Relaxed structures from a DFT study of these cases:
- the sublimation ZrF4(s) → ZrF4(g); framework structure, 8 formula units per primitive cell
- the sublimation 2 ZrF4(s) → Zr2F8(g); framework structure, 8 formula units per primitive cell
- gaseous ZrF4 in the saturated vapor over solid ZrF4; framework structure, 8 formula units per primitive cell
- gaseous Zr2F8 in the saturated vapor over solid ZrF4; framework structure, 8 formula units per primitive cell
- gaseous Zr2F8, the dimer of ZrF4; 8 formula units per primitive cell

They can include metastable forms, forms that only their symmetry keeps from distorting, and reference structures, such as a clean host or a free molecule. Many lattices were held, and may come from another functional.

The crystal (ZrF4), relaxed in rev-vdW-DF2 with the lattice free:
{"group": "P4_2/m", "cell": {"a": 7.948, "c": 7.761}, "sites": [["F", "4i", 0, 0.5, 0.2988], ["F", "4j", 0.0379, 0.3352, 0], ["F", "4j", 0.1817, 0.3043, 0.5], ["F", "4j", 0.2919, 0.671, 0.5], ["F", "8k", 0.0635, 0.7974, 0.2883], ["F", "8k", 0.2887, 0.5597, 0.1924], ["Zr", "8k", 0.1827, 0.3195, 0.2302]]}

A free molecule (8 F and 2 Zr atoms), relaxed in rev-vdW-DF2:
10
pbc="F F F"
F -2.796 -1.171 -0.211
F -1.419 -0.633 2.585
F -0.73 -2.968 0.877
F 0.469 1.731 -2.424
F 1.606 2.546 0.412
F 2.889 0.472 -1.241
F -0.785 0.907 0.132
F 0.77 -0.89 -0.13
Zr -1.162 -1.112 0.762
Zr 1.158 1.117 -0.761

A free molecule (8 F and 2 Zr atoms), relaxed in rev-vdW-DF2:
10
pbc="F F F"
F 1.952 -2.211 0.138
F -0.106 -1.884 -2.271
F 2.454 -0.393 -2.15
F 0.106 1.884 2.271
F -1.952 2.211 -0.138
F -2.454 0.393 2.15
F 0.639 0.934 -0.419
F -0.639 -0.934 0.419
Zr 1.043 -1.012 -1.028
Zr -1.043 1.012 1.028
